Relaxed surfaces of Ti3C2Pt2 (P-3m1)

Miller indices refer to the conventional cell with roughly a = 3.0 Å, c = 11.4 Å. A slab's termination, or an adsorbate's site, needn't be the most stable one. Unless it was free, the lattice is the bulk crystal's, which may come from another functional.

A (0001) slab (2 C, 2 Pt and 3 Ti atoms), relaxed in r2SCAN:
7
Lattice="2.996 0 0 -1.498 2.5946 0 0 0 23.7558" pbc="T T F"
Pt 1.498 0.865 7.404
Ti 0 1.73 9.456
C 1.498 0.865 10.584
Ti 0 0 11.878
C 0 1.73 13.172
Ti 1.498 0.865 14.299
Pt 0 1.73 16.352
